Relaxed structures from a DFT study of these cases:
- a 2-atom Co cluster on Ru(0001), with a quarter layer of O in hcp hollows (2×2)
- a single Co adatom on Ru(0001), with a quarter layer of O in hcp hollows (2×2)
- a 3-atom Co cluster on Ru(0001), with a quarter layer of O in hcp hollows (2×2)
- a 4-atom Co cluster on Ru(0001), with a quarter layer of O in hcp hollows (2×2)
- a 5-atom Co cluster on Ru(0001), with a quarter layer of O in hcp hollows (2×2)
- a 6-atom Co cluster on Ru(0001), with a quarter layer of O in hcp hollows (2×2)

They can include metastable forms and reference structures, such as a clean host or a free molecule. Learned potentials proposed many of the starting structures, and made any amorphous part.

A slab (CoO4Ru64, net moment 0.1 μB), relaxed in r2SCAN+rVV10 with the first 32 atoms held:
69
Lattice="10.788 0 0 -5.394 9.3427 0 0 0 26" pbc="T T F"
Ru -0.004 1.56 2
Ru 2.693 1.56 2
Ru 5.39 1.56 2
Ru 8.087 1.56 2
Ru -1.353 3.896 2
Ru 1.344 3.896 2
Ru 4.041 3.896 2
Ru 6.738 3.896 2
Ru -2.701 6.231 2
Ru -0.004 6.231 2
Ru 2.693 6.231 2
Ru 5.39 6.231 2
Ru -4.05 8.567 2
Ru -1.353 8.567 2
Ru 1.344 8.567 2
Ru 4.041 8.567 2
Ru 1.344 0.781 4.126
Ru 4.041 0.781 4.126
Ru 6.738 0.781 4.126
Ru 9.435 0.781 4.126
Ru -0.004 3.117 4.126
Ru 2.693 3.117 4.126
Ru 5.39 3.117 4.126
Ru 8.087 3.117 4.126
Ru -1.353 5.453 4.126
Ru 1.344 5.453 4.126
Ru 4.041 5.453 4.126
Ru 6.738 5.453 4.126
Ru -2.701 7.788 4.126
Ru -0.004 7.788 4.126
Ru 2.693 7.788 4.126
Ru 5.39 7.788 4.126
Ru -0.005 1.552 6.213
Ru 5.389 1.56 6.216
Ru -2.708 6.235 6.214
Ru 2.699 6.235 6.213
Ru 2.694 1.534 6.272
Ru 8.085 1.534 6.272
Ru -1.331 3.908 6.263
Ru 1.323 3.908 6.262
Ru 4.064 3.907 6.272
Ru 6.715 3.907 6.272
Ru -0.004 6.207 6.263
Ru 5.39 6.203 6.271
Ru -4.025 8.581 6.271
Ru -1.375 8.581 6.272
Ru 1.366 8.581 6.272
Ru 4.016 8.581 6.27
Ru 2.686 3.121 8.278
Ru 8.094 3.121 8.278
Ru -0.004 7.78 8.278
Ru 5.39 7.788 8.269
Ru 1.426 0.736 8.369
Ru 3.962 0.736 8.368
Ru 6.818 0.735 8.368
Ru 9.354 0.736 8.369
Ru -0.005 3.172 8.387
Ru 5.39 3.208 8.368
Ru -1.304 5.424 8.387
Ru 1.296 5.425 8.387
Ru 4.122 5.404 8.37
Ru 6.658 5.405 8.369
Ru -2.7 7.882 8.369
Ru 2.691 7.881 8.369
O -0.004 1.495 9.523
O 5.39 1.56 9.502
O -2.757 6.263 9.523
O 2.749 6.264 9.523
Co 0 4.672 10.343

A slab (CoO4Ru64, net moment 4.6 μB), relaxed in r2SCAN+rVV10 with the first 32 atoms held:
69
Lattice="10.788 0 0 -5.394 9.3427 0 0 0 26" pbc="T T F"
Ru -0.004 1.56 2
Ru 2.693 1.56 2
Ru 5.39 1.56 2
Ru 8.087 1.56 2
Ru -1.353 3.896 2
Ru 1.344 3.896 2
Ru 4.041 3.896 2
Ru 6.738 3.896 2
Ru -2.701 6.231 2
Ru -0.004 6.231 2
Ru 2.693 6.231 2
Ru 5.39 6.231 2
Ru -4.05 8.567 2
Ru -1.353 8.567 2
Ru 1.344 8.567 2
Ru 4.041 8.567 2
Ru 1.344 0.781 4.126
Ru 4.041 0.781 4.126
Ru 6.738 0.781 4.126
Ru 9.435 0.781 4.126
Ru -0.004 3.117 4.126
Ru 2.693 3.117 4.126
Ru 5.39 3.117 4.126
Ru 8.087 3.117 4.126
Ru -1.353 5.453 4.126
Ru 1.344 5.453 4.126
Ru 4.041 5.453 4.126
Ru 6.738 5.453 4.126
Ru -2.701 7.788 4.126
Ru -0.004 7.788 4.126
Ru 2.693 7.788 4.126
Ru 5.39 7.788 4.126
Ru 0.002 1.556 6.222
Ru 5.394 1.558 6.221
Ru 6.7 3.918 6.241
Ru -2.698 6.228 6.221
Ru 2.69 6.233 6.223
Ru 2.694 1.533 6.27
Ru 8.088 1.528 6.266
Ru -1.325 3.91 6.266
Ru 1.333 3.91 6.255
Ru 4.061 3.906 6.273
Ru -0.006 6.204 6.277
Ru 5.39 6.209 6.273
Ru -4.026 8.579 6.27
Ru -1.374 8.579 6.272
Ru 1.367 8.582 6.276
Ru 4.023 8.57 6.256
Ru 2.686 3.114 8.271
Ru 8.081 3.12 8.256
Ru -0.001 7.786 8.276
Ru 5.389 7.796 8.271
Ru 1.434 0.729 8.375
Ru 3.961 0.736 8.365
Ru 6.828 0.737 8.389
Ru 9.371 0.722 8.384
Ru 0.016 3.201 8.383
Ru 5.395 3.207 8.366
Ru -1.27 5.396 8.39
Ru 1.27 5.41 8.364
Ru 4.125 5.404 8.368
Ru 6.663 5.403 8.366
Ru -2.702 7.88 8.365
Ru 2.693 7.874 8.364
O 5.374 1.55 9.495
O -2.701 6.25 9.495
O 2.697 6.229 9.498
O 0.029 1.541 9.617
Co 9.174 2.495 10.283

A slab (CoO4Ru64, net moment 1.8 μB), relaxed in RPBE with the first 32 atoms held:
69
Lattice="10.788 0 0 -5.394 9.3427 0 0 0 26" pbc="T T F"
Ru -0.004 1.56 2
Ru 2.693 1.56 2
Ru 5.39 1.56 2
Ru 8.087 1.56 2
Ru -1.353 3.896 2
Ru 1.344 3.896 2
Ru 4.041 3.896 2
Ru 6.738 3.896 2
Ru -2.701 6.231 2
Ru -0.004 6.231 2
Ru 2.693 6.231 2
Ru 5.39 6.231 2
Ru -4.05 8.567 2
Ru -1.353 8.567 2
Ru 1.344 8.567 2
Ru 4.041 8.567 2
Ru 1.344 0.781 4.126
Ru 4.041 0.781 4.126
Ru 6.738 0.781 4.126
Ru 9.435 0.781 4.126
Ru -0.004 3.117 4.126
Ru 2.693 3.117 4.126
Ru 5.39 3.117 4.126
Ru 8.087 3.117 4.126
Ru -1.353 5.453 4.126
Ru 1.344 5.453 4.126
Ru 4.041 5.453 4.126
Ru 6.738 5.453 4.126
Ru -2.701 7.788 4.126
Ru -0.004 7.788 4.126
Ru 2.693 7.788 4.126
Ru 5.39 7.788 4.126
Ru 2.693 1.538 6.325
Ru 8.086 1.538 6.325
Ru -0.004 1.554 6.252
Ru 5.39 1.56 6.256
Ru -1.335 3.906 6.317
Ru 1.326 3.906 6.316
Ru 4.06 3.906 6.325
Ru 6.72 3.906 6.325
Ru -2.707 6.234 6.253
Ru -0.004 6.21 6.317
Ru 2.698 6.234 6.253
Ru 5.39 6.206 6.322
Ru -4.028 8.579 6.322
Ru -1.371 8.578 6.325
Ru 1.363 8.578 6.325
Ru 4.02 8.579 6.321
Ru 2.688 3.12 8.372
Ru 8.092 3.12 8.372
Ru -0.004 7.783 8.372
Ru 5.39 7.788 8.359
Ru 1.416 0.741 8.467
Ru 3.969 0.74 8.465
Ru 6.811 0.74 8.465
Ru 9.364 0.741 8.466
Ru -0.004 3.165 8.5
Ru 5.39 3.2 8.465
Ru -1.311 5.428 8.5
Ru 1.302 5.428 8.5
Ru 4.112 5.411 8.467
Ru 6.667 5.411 8.467
Ru -2.7 7.87 8.467
Ru 2.692 7.87 8.467
O -0.004 1.484 9.682
O 5.39 1.56 9.654
O -2.767 6.269 9.682
O 2.759 6.269 9.682
Co -0.003 4.673 10.453

A slab (Co2O4Ru64, net moment 7 μB), relaxed in r2SCAN+rVV10 with the first 32 atoms held:
70
Lattice="10.788 0 0 -5.394 9.3427 0 0 0 26" pbc="T T F"
Ru -0.004 1.56 2
Ru 2.693 1.56 2
Ru 5.39 1.56 2
Ru 8.087 1.56 2
Ru -1.353 3.896 2
Ru 1.344 3.896 2
Ru 4.041 3.896 2
Ru 6.738 3.896 2
Ru -2.701 6.231 2
Ru -0.004 6.231 2
Ru 2.693 6.231 2
Ru 5.39 6.231 2
Ru -4.05 8.567 2
Ru -1.353 8.567 2
Ru 1.344 8.567 2
Ru 4.041 8.567 2
Ru 1.344 0.781 4.126
Ru 4.041 0.781 4.126
Ru 6.738 0.781 4.126
Ru 9.435 0.781 4.126
Ru -0.004 3.117 4.126
Ru 2.693 3.117 4.126
Ru 5.39 3.117 4.126
Ru 8.087 3.117 4.126
Ru -1.353 5.453 4.126
Ru 1.344 5.453 4.126
Ru 4.041 5.453 4.126
Ru 6.738 5.453 4.126
Ru -2.701 7.788 4.126
Ru -0.004 7.788 4.126
Ru 2.693 7.788 4.126
Ru 5.39 7.788 4.126
Ru 8.093 1.541 6.248
Ru -0.003 1.559 6.224
Ru 5.384 1.562 6.222
Ru -1.333 3.9 6.248
Ru -2.707 6.235 6.222
Ru 2.684 6.236 6.224
Ru 2.683 1.538 6.259
Ru 1.324 3.909 6.273
Ru 4.061 3.91 6.266
Ru 6.715 3.909 6.26
Ru -0.008 6.197 6.254
Ru 5.387 6.207 6.266
Ru -4.037 8.587 6.258
Ru -1.377 8.581 6.259
Ru 1.373 8.588 6.253
Ru 4.02 8.577 6.273
Ru 2.7 3.11 8.27
Ru 8.084 3.119 8.256
Ru 0.003 7.785 8.318
Ru 5.4 7.786 8.27
Ru 1.427 0.733 8.362
Ru 9.358 0.734 8.362
Ru 3.956 0.755 8.391
Ru 6.83 0.763 8.366
Ru -0.002 3.208 8.362
Ru 5.39 3.218 8.37
Ru -1.291 5.383 8.368
Ru 1.261 5.404 8.38
Ru 4.124 5.405 8.363
Ru 6.651 5.402 8.37
Ru -2.724 7.874 8.389
Ru 2.693 7.885 8.38
O 0 1.558 9.488
O 2.718 6.217 9.487
O 5.409 1.605 9.628
O -2.731 6.191 9.63
Co -1.179 7.106 10.348
Co 0.022 9.147 10.352

A slab (Co2O4Ru64, net moment 7 μB), relaxed in r2SCAN+rVV10 with the first 32 atoms held:
70
Lattice="10.788 0 0 -5.394 9.3427 0 0 0 26" pbc="T T F"
Ru -0.004 1.56 2
Ru 2.693 1.56 2
Ru 5.39 1.56 2
Ru 8.087 1.56 2
Ru -1.353 3.896 2
Ru 1.344 3.896 2
Ru 4.041 3.896 2
Ru 6.738 3.896 2
Ru -2.701 6.231 2
Ru -0.004 6.231 2
Ru 2.693 6.231 2
Ru 5.39 6.231 2
Ru -4.05 8.567 2
Ru -1.353 8.567 2
Ru 1.344 8.567 2
Ru 4.041 8.567 2
Ru 1.344 0.781 4.126
Ru 4.041 0.781 4.126
Ru 6.738 0.781 4.126
Ru 9.435 0.781 4.126
Ru -0.004 3.117 4.126
Ru 2.693 3.117 4.126
Ru 5.39 3.117 4.126
Ru 8.087 3.117 4.126
Ru -1.353 5.453 4.126
Ru 1.344 5.453 4.126
Ru 4.041 5.453 4.126
Ru 6.738 5.453 4.126
Ru -2.701 7.788 4.126
Ru -0.004 7.788 4.126
Ru 2.693 7.788 4.126
Ru 5.39 7.788 4.126
Ru -0.004 1.556 6.223
Ru 5.389 1.556 6.223
Ru -1.339 3.912 6.248
Ru 6.726 3.912 6.247
Ru -2.701 6.235 6.224
Ru 2.693 6.224 6.225
Ru 2.692 1.531 6.258
Ru 8.086 1.533 6.26
Ru 1.313 3.911 6.253
Ru 4.074 3.912 6.252
Ru -0.003 6.208 6.274
Ru 5.388 6.208 6.274
Ru -4.027 8.569 6.257
Ru -1.376 8.57 6.259
Ru 1.366 8.578 6.266
Ru 4.019 8.578 6.266
Ru 2.694 3.124 8.316
Ru 8.087 3.114 8.256
Ru -0.007 7.798 8.27
Ru 5.393 7.799 8.269
Ru 1.405 0.72 8.388
Ru 3.977 0.723 8.391
Ru 6.825 0.732 8.37
Ru 9.348 0.733 8.37
Ru -0.033 3.208 8.369
Ru 5.42 3.208 8.366
Ru -1.274 5.41 8.362
Ru 1.262 5.406 8.38
Ru 4.124 5.405 8.381
Ru 6.66 5.411 8.362
Ru -2.701 7.887 8.363
Ru 2.693 7.886 8.362
O -2.701 6.239 9.488
O 2.692 6.263 9.486
O -0.055 1.556 9.632
O 5.438 1.557 9.628
Co 1.52 2.436 10.344
Co 3.885 2.467 10.353

A slab (Co2O4Ru64, net moment 1.5 μB), relaxed in r2SCAN+rVV10 with the first 32 atoms held:
70
Lattice="10.788 0 0 -5.394 9.3427 0 0 0 26" pbc="T T F"
Ru -0.004 1.56 2
Ru 2.693 1.56 2
Ru 5.39 1.56 2
Ru 8.087 1.56 2
Ru -1.353 3.896 2
Ru 1.344 3.896 2
Ru 4.041 3.896 2
Ru 6.738 3.896 2
Ru -2.701 6.231 2
Ru -0.004 6.231 2
Ru 2.693 6.231 2
Ru 5.39 6.231 2
Ru -4.05 8.567 2
Ru -1.353 8.567 2
Ru 1.344 8.567 2
Ru 4.041 8.567 2
Ru 1.344 0.781 4.126
Ru 4.041 0.781 4.126
Ru 6.738 0.781 4.126
Ru 9.435 0.781 4.126
Ru -0.004 3.117 4.126
Ru 2.693 3.117 4.126
Ru 5.39 3.117 4.126
Ru 8.087 3.117 4.126
Ru -1.353 5.453 4.126
Ru 1.344 5.453 4.126
Ru 4.041 5.453 4.126
Ru 6.738 5.453 4.126
Ru -2.701 7.788 4.126
Ru -0.004 7.788 4.126
Ru 2.693 7.788 4.126
Ru 5.39 7.788 4.126
Ru -0.002 1.56 6.207
Ru 5.387 1.561 6.223
Ru -2.696 6.221 6.244
Ru 0.005 6.218 6.247
Ru 2.696 6.227 6.217
Ru 5.376 6.214 6.24
Ru -1.346 8.59 6.247
Ru 2.691 1.528 6.269
Ru 8.084 1.543 6.287
Ru -1.342 3.9 6.252
Ru 1.32 3.911 6.274
Ru 4.064 3.912 6.275
Ru 6.722 3.89 6.261
Ru -4.049 8.595 6.251
Ru 1.361 8.576 6.288
Ru 4.023 8.579 6.285
Ru 2.685 3.105 8.274
Ru 8.088 3.164 8.294
Ru -1.288 5.407 8.345
Ru 6.678 5.405 8.322
Ru -2.681 7.826 8.293
Ru -0.043 7.756 8.286
Ru 5.411 7.771 8.301
Ru 3.963 0.738 8.367
Ru 6.812 0.733 8.379
Ru 9.352 0.74 8.385
Ru 1.396 0.756 8.407
Ru -0.006 3.202 8.365
Ru 5.381 3.207 8.365
Ru 1.259 5.404 8.368
Ru 4.12 5.41 8.37
Ru 2.695 7.881 8.377
O -0.05 1.605 9.538
O 5.384 1.563 9.492
O 2.688 6.231 9.49
Co -2.758 6.224 10.206
Co -3.945 8.409 10.321
O -3.483 7.188 11.486

A slab (Co2O4Ru64, net moment 4.6 μB), relaxed in RPBE with the first 32 atoms held:
70
Lattice="10.788 0 0 -5.394 9.3427 0 0 0 26" pbc="T T F"
Ru -0.004 1.56 2
Ru 2.693 1.56 2
Ru 5.39 1.56 2
Ru 8.087 1.56 2
Ru -1.353 3.896 2
Ru 1.344 3.896 2
Ru 4.041 3.896 2
Ru 6.738 3.896 2
Ru -2.701 6.231 2
Ru -0.004 6.231 2
Ru 2.693 6.231 2
Ru 5.39 6.231 2
Ru -4.05 8.567 2
Ru -1.353 8.567 2
Ru 1.344 8.567 2
Ru 4.041 8.567 2
Ru 1.344 0.781 4.126
Ru 4.041 0.781 4.126
Ru 6.738 0.781 4.126
Ru 9.435 0.781 4.126
Ru -0.004 3.117 4.126
Ru 2.693 3.117 4.126
Ru 5.39 3.117 4.126
Ru 8.087 3.117 4.126
Ru -1.353 5.453 4.126
Ru 1.344 5.453 4.126
Ru 4.041 5.453 4.126
Ru 6.738 5.453 4.126
Ru -2.701 7.788 4.126
Ru -0.004 7.788 4.126
Ru 2.693 7.788 4.126
Ru 5.39 7.788 4.126
Ru 2.693 1.533 6.315
Ru 8.086 1.539 6.309
Ru -0.004 1.556 6.267
Ru 5.389 1.556 6.267
Ru -1.342 3.91 6.306
Ru 1.316 3.911 6.299
Ru 4.069 3.911 6.299
Ru 6.727 3.91 6.306
Ru -2.701 6.235 6.266
Ru -0.003 6.211 6.327
Ru 2.693 6.227 6.266
Ru 5.389 6.211 6.327
Ru -4.03 8.572 6.312
Ru -1.372 8.572 6.312
Ru 1.362 8.576 6.315
Ru 4.023 8.576 6.315
Ru 8.087 3.114 8.349
Ru 2.693 3.128 8.386
Ru -0.007 7.799 8.361
Ru 5.393 7.799 8.361
Ru 1.387 0.728 8.509
Ru 3.999 0.729 8.509
Ru 6.814 0.742 8.462
Ru 9.359 0.742 8.462
Ru -0.026 3.195 8.471
Ru 5.412 3.195 8.471
Ru -1.281 5.416 8.461
Ru 1.271 5.412 8.48
Ru 4.114 5.412 8.48
Ru 6.666 5.416 8.461
Ru -2.701 7.879 8.461
Ru 2.693 7.878 8.457
O -2.701 6.24 9.639
O 2.692 6.272 9.644
O -0.077 1.552 9.798
O 5.463 1.553 9.798
Co 1.585 2.451 10.466
Co 3.8 2.451 10.467

A slab (Co3O4Ru64, net moment 9.5 μB), relaxed in r2SCAN+rVV10 with the first 32 atoms held:
71
Lattice="10.788 0 0 -5.394 9.3427 0 0 0 26" pbc="T T F"
Ru -0.004 1.56 2
Ru 2.693 1.56 2
Ru 5.39 1.56 2
Ru 8.087 1.56 2
Ru -1.353 3.896 2
Ru 1.344 3.896 2
Ru 4.041 3.896 2
Ru 6.738 3.896 2
Ru -2.701 6.231 2
Ru -0.004 6.231 2
Ru 2.693 6.231 2
Ru 5.39 6.231 2
Ru -4.05 8.567 2
Ru -1.353 8.567 2
Ru 1.344 8.567 2
Ru 4.041 8.567 2
Ru 1.344 0.781 4.126
Ru 4.041 0.781 4.126
Ru 6.738 0.781 4.126
Ru 9.435 0.781 4.126
Ru -0.004 3.117 4.126
Ru 2.693 3.117 4.126
Ru 5.39 3.117 4.126
Ru 8.087 3.117 4.126
Ru -1.353 5.453 4.126
Ru 1.344 5.453 4.126
Ru 4.041 5.453 4.126
Ru 6.738 5.453 4.126
Ru -2.701 7.788 4.126
Ru -0.004 7.788 4.126
Ru 2.693 7.788 4.126
Ru 5.39 7.788 4.126
Ru -0.005 1.559 6.227
Ru 5.391 1.559 6.227
Ru 1.31 3.915 6.245
Ru 4.075 3.914 6.246
Ru -2.701 6.232 6.225
Ru 2.693 6.23 6.229
Ru 2.693 1.524 6.253
Ru 8.087 1.533 6.265
Ru -1.338 3.912 6.253
Ru 6.723 3.912 6.253
Ru -0.011 6.21 6.261
Ru 5.396 6.21 6.261
Ru -4.028 8.572 6.258
Ru -1.374 8.572 6.257
Ru 1.367 8.579 6.265
Ru 4.019 8.579 6.264
Ru 2.692 3.118 8.297
Ru 8.086 3.112 8.261
Ru 0 7.793 8.266
Ru 5.385 7.792 8.266
Ru 1.407 0.721 8.384
Ru 3.978 0.721 8.383
Ru 6.822 0.733 8.374
Ru 9.352 0.732 8.375
Ru -0.029 3.2 8.381
Ru 5.414 3.2 8.381
Ru -1.272 5.405 8.363
Ru 1.251 5.424 8.381
Ru 4.132 5.425 8.381
Ru 6.656 5.404 8.363
Ru -2.701 7.881 8.361
Ru 2.693 7.883 8.372
O -2.703 6.23 9.48
O -0.033 1.548 9.631
O 5.416 1.547 9.631
O 2.691 6.26 9.628
Co 1.514 2.456 10.389
Co 3.869 2.454 10.388
Co 2.692 4.473 10.421

A slab (Co3O4Ru64, net moment 9.4 μB), relaxed in r2SCAN+rVV10 with the first 32 atoms held:
71
Lattice="10.788 0 0 -5.394 9.3427 0 0 0 26" pbc="T T F"
Ru -0.004 1.56 2
Ru 2.693 1.56 2
Ru 5.39 1.56 2
Ru 8.087 1.56 2
Ru -1.353 3.896 2
Ru 1.344 3.896 2
Ru 4.041 3.896 2
Ru 6.738 3.896 2
Ru -2.701 6.231 2
Ru -0.004 6.231 2
Ru 2.693 6.231 2
Ru 5.39 6.231 2
Ru -4.05 8.567 2
Ru -1.353 8.567 2
Ru 1.344 8.567 2
Ru 4.041 8.567 2
Ru 1.344 0.781 4.126
Ru 4.041 0.781 4.126
Ru 6.738 0.781 4.126
Ru 9.435 0.781 4.126
Ru -0.004 3.117 4.126
Ru 2.693 3.117 4.126
Ru 5.39 3.117 4.126
Ru 8.087 3.117 4.126
Ru -1.353 5.453 4.126
Ru 1.344 5.453 4.126
Ru 4.041 5.453 4.126
Ru 6.738 5.453 4.126
Ru -2.701 7.788 4.126
Ru -0.004 7.788 4.126
Ru 2.693 7.788 4.126
Ru 5.39 7.788 4.126
Ru -0.005 1.559 6.222
Ru 5.387 1.562 6.227
Ru -2.701 6.23 6.222
Ru 2.691 6.232 6.22
Ru 5.393 6.19 6.249
Ru -4.014 8.586 6.247
Ru 4.003 8.59 6.247
Ru 2.692 1.536 6.276
Ru 8.087 1.536 6.269
Ru -1.333 3.912 6.267
Ru 1.321 3.91 6.273
Ru 4.061 3.906 6.274
Ru 6.717 3.903 6.257
Ru -0.008 6.206 6.266
Ru -1.367 8.583 6.252
Ru 1.365 8.579 6.269
Ru 5.408 7.771 8.248
Ru 2.691 3.116 8.275
Ru 8.088 3.117 8.27
Ru -0.005 7.787 8.268
Ru 1.423 0.738 8.386
Ru 3.962 0.732 8.367
Ru 6.813 0.738 8.371
Ru 9.369 0.75 8.399
Ru -0.01 3.22 8.37
Ru 5.391 3.209 8.368
Ru -1.284 5.414 8.378
Ru 1.254 5.407 8.371
Ru 4.117 5.403 8.38
Ru 6.659 5.398 8.381
Ru -2.691 7.879 8.376
Ru 2.686 7.861 8.393
O 0.019 1.618 9.523
O 5.385 1.561 9.498
O 2.663 6.185 9.525
O -2.728 6.25 9.642
Co 4.342 8.371 10.323
Co 6.523 7.212 10.408
Co 5.367 7.746 12.275

A slab (Co3O4Ru64, net moment 6.4 μB), relaxed in RPBE with the first 32 atoms held:
71
Lattice="10.788 0 0 -5.394 9.3427 0 0 0 26" pbc="T T F"
Ru -0.004 1.56 2
Ru 2.693 1.56 2
Ru 5.39 1.56 2
Ru 8.087 1.56 2
Ru -1.353 3.896 2
Ru 1.344 3.896 2
Ru 4.041 3.896 2
Ru 6.738 3.896 2
Ru -2.701 6.231 2
Ru -0.004 6.231 2
Ru 2.693 6.231 2
Ru 5.39 6.231 2
Ru -4.05 8.567 2
Ru -1.353 8.567 2
Ru 1.344 8.567 2
Ru 4.041 8.567 2
Ru 1.344 0.781 4.126
Ru 4.041 0.781 4.126
Ru 6.738 0.781 4.126
Ru 9.435 0.781 4.126
Ru -0.004 3.117 4.126
Ru 2.693 3.117 4.126
Ru 5.39 3.117 4.126
Ru 8.087 3.117 4.126
Ru -1.353 5.453 4.126
Ru 1.344 5.453 4.126
Ru 4.041 5.453 4.126
Ru 6.738 5.453 4.126
Ru -2.701 7.788 4.126
Ru -0.004 7.788 4.126
Ru 2.693 7.788 4.126
Ru 5.39 7.788 4.126
Ru 2.693 1.532 6.298
Ru 8.087 1.538 6.314
Ru -0.004 1.56 6.271
Ru 5.39 1.56 6.271
Ru -1.341 3.91 6.313
Ru 1.32 3.909 6.298
Ru 4.065 3.909 6.298
Ru 6.726 3.91 6.313
Ru -2.701 6.231 6.266
Ru -0.011 6.214 6.313
Ru 2.693 6.231 6.271
Ru 5.397 6.214 6.313
Ru -4.031 8.57 6.313
Ru -1.371 8.57 6.313
Ru 1.363 8.577 6.314
Ru 4.023 8.577 6.314
Ru 2.693 3.117 8.396
Ru 8.087 3.11 8.356
Ru 0.002 7.792 8.356
Ru 5.384 7.792 8.356
Ru 1.396 0.73 8.479
Ru 3.989 0.73 8.479
Ru 6.805 0.743 8.463
Ru 9.368 0.743 8.463
Ru -0.022 3.188 8.479
Ru 5.408 3.188 8.479
Ru -1.278 5.41 8.46
Ru 1.274 5.433 8.479
Ru 4.112 5.433 8.479
Ru 6.664 5.41 8.46
Ru -2.701 7.874 8.46
Ru 2.693 7.865 8.463
O -2.701 6.231 9.631
O -0.03 1.545 9.807
O 5.416 1.545 9.807
O 2.693 6.261 9.807
Co 1.542 2.456 10.546
Co 3.842 2.455 10.546
Co 2.693 4.445 10.549

A slab (Co3O4Ru64, net moment 6.8 μB), relaxed in RPBE with the first 32 atoms held:
71
Lattice="10.788 0 0 -5.394 9.3427 0 0 0 26" pbc="T T F"
Ru -0.004 1.56 2
Ru 2.693 1.56 2
Ru 5.39 1.56 2
Ru 8.087 1.56 2
Ru -1.353 3.896 2
Ru 1.344 3.896 2
Ru 4.041 3.896 2
Ru 6.738 3.896 2
Ru -2.701 6.231 2
Ru -0.004 6.231 2
Ru 2.693 6.231 2
Ru 5.39 6.231 2
Ru -4.05 8.567 2
Ru -1.353 8.567 2
Ru 1.344 8.567 2
Ru 4.041 8.567 2
Ru 1.344 0.781 4.126
Ru 4.041 0.781 4.126
Ru 6.738 0.781 4.126
Ru 9.435 0.781 4.126
Ru -0.004 3.117 4.126
Ru 2.693 3.117 4.126
Ru 5.39 3.117 4.126
Ru 8.087 3.117 4.126
Ru -1.353 5.453 4.126
Ru 1.344 5.453 4.126
Ru 4.041 5.453 4.126
Ru 6.738 5.453 4.126
Ru -2.701 7.788 4.126
Ru -0.004 7.788 4.126
Ru 2.693 7.788 4.126
Ru 5.39 7.788 4.126
Ru 2.693 1.536 6.327
Ru 8.091 1.536 6.325
Ru -0.004 1.557 6.261
Ru 5.389 1.561 6.269
Ru -1.338 3.909 6.314
Ru 1.324 3.908 6.321
Ru 4.062 3.906 6.327
Ru 6.718 3.9 6.309
Ru -2.699 6.229 6.265
Ru -0.008 6.211 6.312
Ru 2.693 6.23 6.259
Ru 5.392 6.203 6.306
Ru -4.025 8.581 6.301
Ru -1.364 8.583 6.301
Ru 1.362 8.577 6.318
Ru 4.012 8.585 6.306
Ru 2.69 3.116 8.362
Ru 8.09 3.119 8.359
Ru -0.005 7.785 8.355
Ru 5.408 7.769 8.374
Ru 1.421 0.749 8.483
Ru 3.976 0.737 8.462
Ru 6.81 0.741 8.472
Ru 9.383 0.753 8.516
Ru -0.009 3.213 8.458
Ru 5.394 3.196 8.465
Ru -1.298 5.422 8.469
Ru 1.26 5.408 8.462
Ru 4.105 5.402 8.48
Ru 6.674 5.403 8.482
Ru 2.681 7.838 8.495
Ru -2.687 7.866 8.474
O 0.036 1.642 9.67
O 5.388 1.56 9.653
O 2.65 6.161 9.682
O -2.739 6.257 9.818
Co 6.51 7.241 10.534
Co 4.238 8.342 10.465
Co 5.388 7.866 12.329

A slab (Co4O4Ru64, net moment 11.3 μB), relaxed in r2SCAN+rVV10 with the first 32 atoms held:
72
Lattice="10.788 0 0 -5.394 9.3427 0 0 0 26" pbc="T T F"
Ru -0.004 1.56 2
Ru 2.693 1.56 2
Ru 5.39 1.56 2
Ru 8.087 1.56 2
Ru -1.353 3.896 2
Ru 1.344 3.896 2
Ru 4.041 3.896 2
Ru 6.738 3.896 2
Ru -2.701 6.231 2
Ru -0.004 6.231 2
Ru 2.693 6.231 2
Ru 5.39 6.231 2
Ru -4.05 8.567 2
Ru -1.353 8.567 2
Ru 1.344 8.567 2
Ru 4.041 8.567 2
Ru 1.344 0.781 4.126
Ru 4.041 0.781 4.126
Ru 6.738 0.781 4.126
Ru 9.435 0.781 4.126
Ru -0.004 3.117 4.126
Ru 2.693 3.117 4.126
Ru 5.39 3.117 4.126
Ru 8.087 3.117 4.126
Ru -1.353 5.453 4.126
Ru 1.344 5.453 4.126
Ru 4.041 5.453 4.126
Ru 6.738 5.453 4.126
Ru -2.701 7.788 4.126
Ru -0.004 7.788 4.126
Ru 2.693 7.788 4.126
Ru 5.39 7.788 4.126
Ru -0.01 1.563 6.212
Ru 5.396 1.564 6.23
Ru -2.703 6.223 6.232
Ru 2.693 6.232 6.229
Ru -1.377 8.581 6.226
Ru 1.377 8.586 6.249
Ru 2.681 1.538 6.258
Ru 8.092 1.534 6.252
Ru -1.329 3.906 6.253
Ru 1.325 3.898 6.256
Ru 4.063 3.91 6.264
Ru 6.713 3.91 6.258
Ru -0.005 6.195 6.253
Ru 5.387 6.205 6.266
Ru -4.038 8.588 6.255
Ru 4.027 8.581 6.257
Ru 2.698 3.117 8.271
Ru 8.085 3.12 8.254
Ru 0.012 7.785 8.293
Ru 5.392 7.785 8.271
Ru 1.412 0.74 8.399
Ru 9.359 0.733 8.362
Ru 3.976 0.783 8.376
Ru 6.832 0.756 8.383
Ru 0.001 3.205 8.36
Ru 5.389 3.211 8.372
Ru -1.281 5.389 8.387
Ru 1.281 5.389 8.379
Ru 4.12 5.407 8.379
Ru 6.652 5.404 8.374
Ru -2.738 7.842 8.371
Ru 2.712 7.874 8.391
O -0.042 1.581 9.506
O 5.476 1.624 9.645
O -2.718 6.123 9.637
O 2.702 6.219 9.637
Co 1.111 7.096 10.399
Co -1.274 7.199 10.397
Co -0.089 9.16 10.394
Co -2.549 9.263 10.427
